Relaxed structures from a DFT study of a free-standing (100) film of 6 cation layers cut from polar orthorhombic (Pca21) ZrO2; polar axis c, 1×2 cell, bare, doped with 2 Gd for Zr and 1 O vacancy per 51 Å² cell

They can include metastable forms, forms that only their symmetry keeps from distorting, and reference structures, such as a clean host or a free molecule. Many lattices were held, and may come from another functional. Learned potentials proposed many of the starting structures, and made any amorphous part.

A film (2 Gd, 47 O and 22 Zr atoms), relaxed in r2SCAN+rVV10:
71
Lattice="5.0622 0 0 0 10.1693 0 0 0 29.4" pbc="T T F"
O 2.486 2.442 6.994
O 2.494 7.537 6.993
O 0.007 5.135 7.149
O 0.003 0.045 7.164
Zr 1.291 3.728 7.925
Zr 1.295 8.813 7.932
Zr 3.748 1.242 8.08
Zr 3.754 6.328 8.073
O 4.857 2.772 8.799
O 4.867 7.851 8.812
O 2.433 5.008 9.01
O 2.429 10.093 9.03
O 2.42 2.477 9.602
O 2.426 7.562 9.597
O 4.833 0.301 9.891
O 4.839 5.378 9.871
Zr 3.736 3.741 10.537
Zr 3.734 8.827 10.544
Zr 1.316 1.214 10.813
Zr 1.311 6.301 10.797
O 0.279 2.915 11.446
O 0.277 8.002 11.457
O 2.665 5.022 11.781
O 2.671 10.106 11.81
O 2.685 2.483 12.196
O 2.684 7.572 12.185
O 0.287 0.404 12.59
O 0.281 5.481 12.562
Zr 1.335 3.741 13.182
Zr 1.341 8.827 13.191
Zr 3.718 1.209 13.49
Zr 3.722 6.295 13.467
O 4.748 2.966 14.082
O 4.76 8.049 14.099
O 2.376 5.026 14.464
O 2.369 10.11 14.518
O 2.349 2.483 14.821
O 2.361 7.574 14.798
O 4.759 5.509 15.22
O 4.755 0.441 15.262
Zr 3.723 3.741 15.819
Zr 3.724 8.841 15.836
Zr 1.317 6.314 16.111
Zr 1.337 1.204 16.17
O 0.321 2.972 16.745
O 0.291 8.056 16.761
O 2.686 5.055 17.077
O 2.707 10.134 17.199
O 2.707 7.612 17.411
O 2.762 2.501 17.458
O 0.298 0.461 17.947
O 0.288 5.465 17.877
Zr 1.385 3.742 18.435
Zr 1.406 8.897 18.527
Zr 3.722 6.345 18.679
Zr 3.69 1.206 18.894
O 4.93 7.945 19.444
O 4.982 2.891 19.629
O 2.359 5.114 19.622
O 2.307 0.003 19.874
O 2.461 7.575 20.016
O 2.489 2.636 20.073
O 4.644 0.402 20.622
O 4.632 5.628 20.621
Zr 3.593 3.991 21.194
Zr 1.296 6.388 21.206
Gd 3.908 8.715 21.237
Gd 0.988 1.717 21.35
O 0.674 7.949 22.227
O 2.227 4.994 22.272
O 4.537 2.818 22.407

A film (2 Gd, 47 O and 22 Zr atoms), relaxed in r2SCAN+rVV10:
71
Lattice="5.0622 0 0 0 10.1693 0 0 0 29.5" pbc="T T F"
O 2.559 2.436 7.01
O 2.558 7.518 7.017
O 0.074 0.039 7.182
O 0.074 5.125 7.188
Zr 1.362 3.713 7.95
Zr 1.36 8.799 7.949
Zr 3.817 1.232 8.099
Zr 3.817 6.316 8.106
O 4.924 2.765 8.826
O 4.924 7.85 8.827
O 2.493 4.996 9.049
O 2.494 10.082 9.042
O 2.483 2.466 9.611
O 2.486 7.55 9.623
O 4.893 0.295 9.908
O 4.893 5.382 9.917
Zr 3.793 3.731 10.561
Zr 3.801 8.815 10.562
Zr 1.379 1.206 10.824
Zr 1.379 6.292 10.834
O 0.348 2.917 11.467
O 0.352 8.003 11.469
O 2.73 5.01 11.828
O 2.732 10.096 11.814
O 2.753 2.475 12.19
O 2.758 7.559 12.215
O 0.353 0.404 12.606
O 0.353 5.495 12.616
Zr 1.398 3.733 13.197
Zr 1.408 8.816 13.206
Zr 3.777 1.203 13.493
Zr 3.785 6.291 13.52
O 4.788 2.985 14.095
O 4.813 8.059 14.109
O 2.429 5.021 14.533
O 2.434 10.1 14.501
O 2.38 2.478 14.779
O 2.415 7.561 14.837
O 4.797 0.446 15.283
O 4.814 5.548 15.306
Zr 3.752 3.762 15.821
Zr 3.796 8.805 15.852
Zr 1.391 1.209 16.131
Zr 1.407 6.31 16.215
O 0.322 2.962 16.763
O 0.443 8.126 16.775
O 2.762 10.129 17.103
O 2.75 5.033 17.229
O 2.753 2.522 17.322
O 2.889 7.565 17.474
O 0.416 0.437 18.038
O 0.38 5.635 18.002
Zr 1.391 3.797 18.485
Zr 1.529 8.819 18.475
Zr 3.782 1.352 18.642
Zr 3.757 6.247 19.017
O 4.796 3.026 19.393
O 2.583 0.007 19.642
O 2.304 2.427 19.81
O 0.026 8.112 19.751
O 2.343 5.015 19.921
O 2.592 7.68 20.06
O 4.677 5.526 20.77
O 4.503 0.918 21.085
Zr 1.447 1.157 21.249
Gd 3.606 3.611 21.181
Zr 3.723 9.094 21.223
Gd 1.05 6.93 21.464
O 1.954 9.552 22.079
O 1.922 2.642 22.371
O 4.473 7.87 22.49

A film (2 Gd, 47 O and 22 Zr atoms), relaxed in r2SCAN+rVV10:
71
Lattice="5.0622 0 0 0 10.1693 0 0 0 29.4" pbc="T T F"
O 2.43 2.446 6.982
O 2.431 7.538 6.998
O 5.004 0.043 7.143
O 5.005 5.131 7.146
Zr 1.232 3.728 7.919
Zr 1.228 8.817 7.928
Zr 3.691 1.243 8.062
Zr 3.694 6.326 8.071
O 4.805 2.762 8.801
O 4.811 7.844 8.814
O 2.377 5.007 9.001
O 2.375 10.095 9.01
O 2.36 2.479 9.584
O 2.368 7.562 9.61
O 4.788 0.282 9.86
O 4.785 5.369 9.867
Zr 3.67 3.742 10.531
Zr 3.677 8.832 10.541
Zr 1.255 1.214 10.788
Zr 1.24 6.307 10.801
O 0.207 2.9 11.456
O 0.2 7.99 11.47
O 2.59 5.026 11.77
O 2.605 10.112 11.777
O 2.635 2.494 12.164
O 2.612 7.577 12.216
O 0.216 0.387 12.553
O 0.2 5.469 12.563
Zr 1.279 3.746 13.163
Zr 1.271 8.832 13.198
Zr 3.667 1.217 13.462
Zr 3.664 6.308 13.485
O 4.712 2.956 14.134
O 4.726 8.021 14.128
O 2.326 5.03 14.462
O 2.319 10.118 14.455
O 2.274 2.504 14.742
O 2.317 7.567 14.87
O 4.708 0.393 15.204
O 4.715 5.522 15.245
Zr 3.61 3.809 15.784
Zr 3.693 8.808 15.875
Zr 1.286 1.185 16.06
Zr 1.21 6.393 16.225
O 0.272 8.099 16.839
O 5.058 2.8 16.907
O 2.711 0.029 17.035
O 2.499 2.584 17.248
O 2.563 5.092 17.165
O 2.687 7.646 17.576
O 0.402 0.403 17.887
O 0.08 5.399 17.874
Zr 3.842 1.507 18.392
Zr 1.31 3.83 18.481
Zr 1.479 9.025 18.687
Zr 3.581 6.281 18.9
O 2.97 0.101 19.541
O 5.059 7.714 19.538
O 0.16 2.54 19.657
O 2.744 2.756 19.748
O 2.047 5.237 19.777
O 2.539 7.742 20.27
O 0.716 9.965 20.605
O 4.495 5.352 20.656
Zr 1.67 1.496 20.983
Zr 0.933 6.663 21.001
Gd 3.931 9.192 21.382
Gd 4.113 3.367 21.524
O 3.368 1.162 22.011
O 1.046 2.951 22.181
O 0.154 7.688 22.418

A film (2 Gd, 47 O and 22 Zr atoms), relaxed in r2SCAN+rVV10:
71
Lattice="5.0622 0 0 0 10.1693 0 0 0 29.6" pbc="T T F"
O 2.597 1.959 7.04
O 2.568 6.98 6.998
O 0.06 4.595 7.21
O 0.095 9.722 7.161
Zr 1.335 8.261 7.9
Zr 1.34 3.188 7.965
Zr 3.857 0.745 8.105
Zr 3.822 5.822 8.116
O 2.594 9.501 8.756
O 2.538 4.452 8.884
O 4.953 7.326 8.993
O 4.98 2.242 9.082
O 2.417 7.064 9.625
O 2.447 1.981 9.674
O 4.835 4.9 9.945
O 4.848 9.98 9.888
Zr 3.579 8.492 10.532
Zr 3.562 3.422 10.605
Zr 1.015 1.075 10.859
Zr 1.058 6.134 10.869
O 2.305 9.76 11.439
O 2.374 4.72 11.614
O 5.043 7.659 11.75
O 5.013 2.605 11.858
O 2.513 7.337 12.245
O 2.474 2.268 12.313
O 0.085 0.155 12.585
O 0.094 5.232 12.666
Zr 1.38 8.818 13.187
Zr 1.382 3.749 13.303
Zr 3.931 1.438 13.562
Zr 3.869 6.48 13.575
O 2.652 10.106 14.12
O 2.468 5.116 14.403
O 4.96 7.994 14.402
O 4.97 2.966 14.567
O 2.443 7.699 14.848
O 2.44 2.592 14.988
O 4.905 0.488 15.244
O 4.835 5.551 15.386
Zr 3.603 9.17 15.814
Zr 3.556 4.037 16.018
Zr 1.217 6.669 16.194
Zr 1.007 1.759 16.303
O 2.345 0.305 16.835
O 0.007 8.17 17.023
O 4.852 3.102 17.247
O 2.715 5.525 17.171
O 2.555 8.049 17.358
O 2.358 2.994 17.748
O 5.028 0.628 17.924
O 0.454 5.899 18.136
Zr 1.332 9.343 18.42
Zr 3.841 6.995 18.589
Zr 3.839 1.978 18.883
Zr 1.621 4.527 19.087
O 2.366 0.558 19.526
O 4.98 8.376 19.723
O 3.294 5.466 19.763
O 0.22 3.154 19.853
O 2.418 8.098 19.867
O 2.719 2.987 20.511
O 4.632 0.848 20.657
O 0.917 5.502 20.989
Zr 3.513 9.411 21.029
Zr 1.275 1.688 21.302
Gd 4.261 4.268 21.521
Gd 1.046 7.545 21.583
O 1.86 9.973 22.052
O 4.058 7.912 22.235
O 0.481 2.857 22.602

A film (2 Gd, 47 O and 22 Zr atoms), relaxed in r2SCAN+rVV10:
71
Lattice="5.0622 0 0 0 10.1693 0 0 0 29.4" pbc="T T F"
O 2.501 2.417 7.004
O 2.508 7.513 7.005
O 0.02 0.025 7.177
O 0.021 5.112 7.163
Zr 1.305 3.704 7.935
Zr 1.309 8.789 7.943
Zr 3.764 1.22 8.092
Zr 3.767 6.304 8.086
O 4.869 2.753 8.813
O 4.88 7.829 8.823
O 2.446 4.983 9.02
O 2.445 10.069 9.04
O 2.431 2.455 9.609
O 2.438 7.538 9.611
O 4.849 0.281 9.906
O 4.847 5.359 9.887
Zr 3.746 3.718 10.549
Zr 3.746 8.806 10.555
Zr 1.337 1.19 10.823
Zr 1.317 6.285 10.812
O 0.295 2.892 11.46
O 0.292 7.989 11.469
O 2.665 4.999 11.791
O 2.685 10.082 11.815
O 2.714 2.459 12.197
O 2.694 7.551 12.203
O 0.309 0.397 12.614
O 0.278 5.458 12.576
Zr 1.344 3.715 13.18
Zr 1.355 8.816 13.206
Zr 3.751 1.204 13.518
Zr 3.73 6.277 13.48
O 4.752 2.969 14.12
O 4.77 8.029 14.099
O 2.359 5.023 14.472
O 2.417 10.089 14.513
O 2.332 2.477 14.788
O 2.343 7.553 14.82
O 4.805 0.41 15.317
O 4.74 5.537 15.268
Zr 3.66 3.781 15.814
Zr 3.725 8.776 15.843
Zr 1.4 1.184 16.173
Zr 1.311 6.339 16.166
O 0.303 8.075 16.816
O 0.092 2.866 16.873
O 2.608 5.063 17.133
O 2.859 10.091 17.135
O 2.585 2.642 17.316
O 2.765 7.534 17.494
O 0.208 5.454 17.924
O 0.827 0.757 18.154
Zr 1.29 3.758 18.462
Gd 3.846 1.393 18.575
Gd 1.325 8.858 18.637
Zr 3.665 6.267 18.826
O 4.975 2.931 19.742
O 2.292 5.049 19.747
O 4.805 7.769 19.688
O 2.419 2.477 20.18
O 4.703 0.144 20.378
O 2.411 7.589 20.374
O 4.663 5.357 20.685
Zr 0.927 1.471 21.16
Zr 3.571 3.812 21.307
Zr 3.829 8.756 21.289
Zr 1.158 6.313 21.403
O 2.228 10.126 21.564
O 4.786 2.546 22.325
O 2.257 4.963 22.36
O 0.004 7.679 22.396

A film (2 Gd, 47 O and 22 Zr atoms), relaxed in r2SCAN+rVV10:
71
Lattice="5.0622 0 0 0 10.1693 0 0 0 29.5" pbc="T T F"
O 2.471 2.452 7.005
O 2.472 7.543 7.012
O 5.045 0.049 7.168
O 5.046 5.139 7.163
Zr 1.274 3.736 7.938
Zr 1.27 8.82 7.947
Zr 3.732 1.248 8.088
Zr 3.735 6.333 8.089
O 4.849 2.77 8.816
O 4.847 7.854 8.832
O 2.414 5.016 9.024
O 2.412 10.102 9.036
O 2.411 2.483 9.61
O 2.4 7.572 9.617
O 4.822 0.294 9.889
O 4.822 5.38 9.883
Zr 3.722 3.746 10.553
Zr 3.712 8.834 10.559
Zr 1.296 1.221 10.811
Zr 1.29 6.306 10.812
O 0.269 2.92 11.454
O 0.235 7.986 11.491
O 2.642 5.029 11.79
O 2.64 10.111 11.81
O 2.678 2.49 12.204
O 2.657 7.58 12.203
O 0.249 0.39 12.571
O 0.251 5.475 12.576
Zr 1.332 3.753 13.186
Zr 1.302 8.829 13.201
Zr 3.704 1.2 13.495
Zr 3.708 6.314 13.488
O 4.779 2.929 14.098
O 4.733 8.046 14.16
O 2.361 5.044 14.479
O 2.33 10.131 14.503
O 2.369 2.507 14.822
O 2.291 7.593 14.795
O 4.74 5.518 15.242
O 4.739 0.406 15.251
Zr 3.731 3.762 15.809
Zr 3.637 8.819 15.867
Zr 1.298 1.251 16.114
Zr 1.321 6.308 16.165
O 0.305 3.028 16.753
O 0.019 7.913 16.993
O 2.721 5.016 17.103
O 2.67 0.015 17.164
O 2.55 7.624 17.352
O 2.698 2.53 17.517
O 0.26 0.573 17.837
O 0.479 5.489 17.936
Zr 1.356 3.78 18.527
Gd 1.323 8.98 18.578
Gd 3.722 6.317 18.659
Zr 3.75 1.309 18.77
O 4.881 2.86 19.514
O 2.408 5.014 19.846
O 2.596 0.054 19.886
O 2.436 2.534 20.328
O 2.582 7.645 20.34
O 5.031 0.025 20.419
O 4.922 5.338 20.63
Zr 3.775 3.832 21.278
Zr 1.275 1.249 21.369
Zr 1.445 6.221 21.377
Zr 3.641 9.072 21.393
O 0.085 7.784 21.836
O 5.004 2.504 22.193
O 2.557 4.995 22.45
O 2.453 0.079 22.495

A film (2 Gd, 47 O and 22 Zr atoms), relaxed in r2SCAN+rVV10:
71
Lattice="5.0622 0 0 0 10.1693 0 0 0 29.4" pbc="T T F"
O 2.511 2.422 7.007
O 2.52 7.517 6.992
O 0.03 5.107 7.14
O 0.027 0.021 7.168
Zr 1.312 3.711 7.931
Zr 1.321 8.79 7.936
Zr 3.776 1.22 8.087
Zr 3.781 6.304 8.067
O 4.89 2.742 8.814
O 4.898 7.819 8.818
O 2.462 4.99 9.006
O 2.458 10.072 9.032
O 2.45 2.457 9.618
O 2.45 7.543 9.591
O 4.868 0.268 9.893
O 4.874 5.339 9.852
Zr 3.769 3.72 10.546
Zr 3.755 8.804 10.547
Zr 1.345 1.189 10.818
Zr 1.334 6.278 10.786
O 0.297 2.873 11.468
O 0.29 7.964 11.472
O 2.68 5.001 11.768
O 2.689 10.082 11.808
O 2.721 2.462 12.217
O 2.708 7.554 12.168
O 0.283 5.428 12.524
O 0.303 0.37 12.594
Zr 1.355 3.717 13.182
Zr 1.361 8.803 13.184
Zr 3.751 6.271 13.448
Zr 3.768 1.199 13.518
O 4.821 2.903 14.147
O 4.798 7.996 14.129
O 2.382 5.023 14.442
O 2.409 10.1 14.517
O 2.351 7.564 14.748
O 2.387 2.481 14.83
O 4.785 5.452 15.161
O 4.825 0.361 15.293
Zr 3.687 8.812 15.807
Zr 3.729 3.749 15.852
Zr 1.353 6.257 16.078
Zr 1.39 1.209 16.187
O 0.058 2.726 16.946
O 0.137 7.936 16.922
O 2.718 5.075 17.046
O 2.838 10.119 17.204
O 2.575 7.626 17.31
O 2.533 2.618 17.406
O 0.339 5.354 17.724
O 0.629 0.417 18.034
Zr 1.319 8.794 18.411
Zr 1.397 3.889 18.547
Gd 3.911 1.49 18.674
Gd 3.828 6.453 18.709
O 5.039 8.072 19.703
O 0.025 3.015 19.765
O 2.35 5.197 19.769
O 2.494 7.981 20.187
O 2.519 2.616 20.313
O 4.78 0.435 20.571
O 4.84 5.531 20.658
Zr 3.648 4.099 21.334
Zr 1.256 6.626 21.322
Zr 3.863 9.03 21.332
Zr 1.028 1.698 21.371
O 2.326 0.176 21.857
O 2.423 5.372 22.342
O 4.896 2.904 22.408
O 0.04 7.885 22.365

A film (2 Gd, 47 O and 22 Zr atoms), relaxed in r2SCAN+rVV10:
71
Lattice="5.0622 0 0 0 10.1693 0 0 0 29.2" pbc="T T F"
O 5.051 0.073 7
O 2.519 2.617 6.996
O 5.05 5.158 6.992
O 2.519 7.699 6.997
Zr 3.784 1.347 7.94
Zr 1.252 3.89 7.938
Zr 3.786 6.429 7.939
Zr 1.254 8.972 7.94
O 2.525 0.07 8.88
O 5.054 2.614 8.879
O 2.524 5.154 8.885
O 5.057 7.694 8.88
O 5.058 0.068 9.618
O 2.525 2.611 9.61
O 5.057 5.153 9.6
O 2.527 7.695 9.61
Zr 1.26 1.342 10.591
Zr 3.79 3.886 10.585
Zr 1.253 6.426 10.585
Zr 3.784 8.97 10.591
O 2.531 0.079 11.59
O 5.058 2.618 11.592
O 2.526 5.161 11.605
O 5.06 7.706 11.593
O 5.061 0.077 12.216
O 2.53 2.62 12.193
O 5.057 5.161 12.168
O 2.526 7.703 12.194
Zr 3.787 1.351 13.213
Zr 1.253 3.891 13.205
Zr 3.778 6.41 13.207
Zr 1.245 8.949 13.215
O 2.522 0.063 14.229
O 0.009 2.606 14.238
O 5.031 7.691 14.239
O 2.519 5.148 14.275
O 5.05 5.148 14.713
O 5.053 0.061 14.836
O 2.54 2.613 14.775
O 2.499 7.681 14.777
Zr 1.298 1.345 15.793
Zr 3.817 3.906 15.836
Zr 1.222 6.388 15.837
Zr 3.742 8.949 15.795
O 2.519 0.062 16.852
O 0.031 2.573 16.86
O 2.519 5.147 16.926
O 5.008 7.72 16.861
O 5.05 5.146 17.219
O 2.63 2.544 17.351
O 2.41 7.75 17.353
O 5.05 0.061 17.493
Zr 3.768 1.307 18.424
Gd 1.205 3.801 18.395
Gd 3.833 6.491 18.395
Zr 1.269 8.986 18.426
O 2.522 0.059 19.475
O 4.944 2.523 19.587
O 0.099 7.764 19.588
O 5.052 5.144 20.111
O 2.495 2.668 20.179
O 2.548 7.619 20.182
O 5.054 0.058 20.273
Zr 1.286 1.316 21.125
Zr 3.964 3.705 21.107
Zr 1.079 6.581 21.108
Zr 3.758 8.972 21.127
O 2.521 5.143 21.515
O 2.523 0.06 22.098
O 0.094 2.564 22.207
O 4.951 7.724 22.208

A film (2 Gd, 47 O and 22 Zr atoms), relaxed in r2SCAN+rVV10:
71
Lattice="5.0622 0 0 0 10.1693 0 0 0 29.3" pbc="T T F"
O 2.417 2.354 7.006
O 2.55 7.574 7.034
O 0.019 5.131 7.079
O 5.018 10.125 7.249
Zr 1.226 3.69 7.906
Zr 1.303 8.778 7.999
Zr 3.703 1.215 8.107
Zr 3.795 6.3 8.056
O 4.783 2.742 8.84
O 2.508 4.94 8.8
O 4.972 7.739 9.021
O 2.429 10.058 9.053
O 2.283 2.488 9.605
O 2.476 7.536 9.649
O 4.897 5.251 9.78
O 4.808 0.298 9.979
Zr 3.576 3.818 10.513
Zr 3.682 8.876 10.606
Zr 1.104 6.464 10.763
Zr 1.198 1.339 10.9
O 2.422 5.132 11.545
O 4.969 2.779 11.658
O 0.252 8.18 11.655
O 2.619 0.049 11.796
O 2.495 2.613 12.136
O 2.697 7.698 12.292
O 5.047 5.666 12.407
O 0.342 0.485 12.897
Zr 3.7 1.546 13.313
Gd 1.225 4.04 13.293
Zr 1.45 8.999 13.301
Zr 3.841 6.637 13.606
O 4.879 8.262 14.412
O 2.79 0.1 14.506
O 4.965 2.629 14.501
O 2.588 5.354 14.531
O 2.546 2.771 14.816
O 2.342 7.797 14.997
O 0.001 5.347 15.076
Zr 3.815 3.901 15.909
Gd 1.262 1.462 15.993
Zr 3.648 8.886 16.15
Zr 1.38 6.349 16.187
O 0.051 7.746 17.011
O 2.707 5.145 17.137
O 2.427 10.138 17.128
O 4.971 2.793 17.155
O 4.939 0.087 17.462
O 2.463 2.565 17.619
O 2.582 7.667 17.665
O 0.221 5.304 17.769
Zr 3.749 1.343 18.632
Zr 1.196 9.025 18.567
Zr 1.246 3.825 18.706
Zr 3.83 6.367 18.738
O 2.545 0.003 19.63
O 0.113 7.631 19.624
O 5.06 2.533 19.668
O 2.583 5.064 19.692
O 0.029 -0.001 20.233
O 2.537 2.541 20.352
O 0.031 5.079 20.431
O 2.664 7.566 20.403
Zr 1.283 1.249 21.273
Zr 3.809 3.803 21.337
Zr 1.324 6.365 21.325
Zr 3.852 8.911 21.277
O 2.57 0 22.222
O 0.013 2.489 22.249
O 0.082 7.682 22.24
O 2.557 5.067 22.294

A film (2 Gd, 47 O and 22 Zr atoms), relaxed in r2SCAN+rVV10:
71
Lattice="5.0622 0 0 0 10.1693 0 0 0 29.4" pbc="T T F"
O 4.99 0.3 7.03
O 4.989 5.324 7.021
O 2.42 7.78 7.012
O 2.565 2.809 7.354
Zr 1.179 9.142 7.889
Zr 1.183 4.149 8.025
Zr 3.698 6.584 7.996
Zr 3.811 1.472 8.185
O 4.958 7.913 8.739
O 2.409 0.178 8.946
O 0.145 2.749 9.007
O 2.633 5.145 9.091
O 4.95 0.172 9.627
O 0.132 5.315 9.63
O 2.581 7.685 9.652
O 2.898 2.435 10.294
Zr 3.88 8.91 10.634
Zr 1.273 1.206 10.672
Zr 4.1 4.003 10.735
Zr 1.509 6.337 10.789
O 0.343 7.91 11.401
O 0.397 2.757 11.65
O 2.63 0.007 11.723
O 2.642 4.95 11.866
O 0.07 5.466 12.232
O 2.733 7.573 12.247
O 0.213 0.154 12.267
Zr 1.36 8.852 13.172
Gd 3.739 1.22 13.423
Gd 1.182 3.948 13.475
Zr 3.778 6.312 13.556
O 4.239 3.266 13.925
O 4.84 8.008 14.106
O 2.27 10.091 14.538
O 2.491 5.205 14.691
O 2.184 2.488 14.938
O 2.447 7.616 14.9
O 4.986 5.401 15.118
O 4.763 0.417 15.207
Zr 3.651 3.738 15.868
Zr 3.734 8.889 15.872
Zr 1.32 1.15 16.198
Zr 1.393 6.333 16.205
O 0.203 2.91 16.747
O 0.273 8.04 16.782
O 2.689 5.027 17.21
O 2.69 10.097 17.189
O 2.599 2.46 17.593
O 2.651 7.559 17.619
O 0.242 0.348 17.918
O 0.249 5.456 17.873
Zr 1.259 3.76 18.536
Zr 1.283 8.827 18.582
Zr 3.7 1.187 18.835
Zr 3.708 6.249 18.848
O 4.807 2.826 19.475
O 4.833 7.881 19.502
O 2.377 4.982 19.777
O 2.404 10.074 19.779
O 2.421 2.421 20.374
O 2.427 7.512 20.376
O 4.85 0.196 20.56
O 4.832 5.283 20.554
Zr 3.727 3.751 21.297
Zr 3.742 8.837 21.303
Zr 1.272 6.233 21.444
Zr 1.28 1.146 21.454
O 5.05 2.559 22.21
O 5.056 7.642 22.223
O 2.471 4.957 22.382
O 2.481 10.036 22.388

A film (2 Gd, 47 O and 22 Zr atoms), relaxed in r2SCAN+rVV10:
71
Lattice="5.0622 0 0 0 10.1693 0 0 0 29.2" pbc="T T F"
O 2.71 2.516 7.011
O 0.146 5.053 7.022
O 2.71 7.578 7.002
O 0.078 10.085 7.187
Zr 1.448 3.776 7.939
Zr 3.968 6.308 7.98
Zr 1.466 8.802 7.976
Zr 3.911 1.243 8.067
O 0.213 2.504 8.896
O 2.607 5.126 8.922
O 0.156 7.601 8.905
O 2.489 0.067 8.964
O 2.699 2.602 9.582
O 0.061 5.079 9.645
O 2.649 7.667 9.634
O 4.946 0.141 9.915
Zr 1.366 1.414 10.557
Zr 1.337 6.373 10.577
Zr 3.843 3.892 10.709
Zr 3.803 8.923 10.777
O 0.187 7.708 11.599
O 5.031 2.475 11.668
O 2.466 5.061 11.661
O 2.312 10.104 11.689
O 2.543 2.488 12.111
O 4.943 5.142 12.222
O 2.668 7.59 12.2
O 4.717 9.884 12.747
Zr 1.346 8.787 13.205
Zr 3.62 1.293 13.283
Gd 1.195 3.75 13.331
Zr 3.777 6.32 13.348
O 5.025 7.652 14.337
O 2.278 0.107 14.407
O 0.104 1.925 14.429
O 2.57 5.168 14.462
O 2.411 7.673 14.775
O 2.675 2.649 14.921
O 5.057 5.055 14.95
Zr 1.196 6.459 15.864
Gd 3.759 8.974 15.925
Zr 1.378 1.554 16.059
Zr 3.672 4.058 16.091
O 5.057 2.759 16.966
O 0.135 7.715 17.036
O 2.583 0.273 17.056
O 2.371 5.273 17.052
O 0.077 0.203 17.398
O 2.502 2.766 17.595
O 4.893 5.208 17.626
O 2.627 7.867 17.572
Zr 3.833 1.406 18.508
Zr 1.3 9.098 18.528
Zr 1.208 4.049 18.638
Zr 3.813 6.598 18.641
O 4.918 2.813 19.546
O 2.512 0.245 19.563
O 2.484 5.347 19.594
O 0.01 7.891 19.577
O 5.029 0.26 20.167
O 2.38 2.847 20.32
O 5.03 5.341 20.325
O 2.534 7.871 20.286
Zr 1.213 1.499 21.215
Zr 3.739 4.046 21.227
Zr 1.255 6.611 21.249
Zr 3.781 9.167 21.2
O 2.497 0.248 22.156
O 4.975 2.736 22.16
O 2.506 5.345 22.198
O 5.054 7.923 22.166
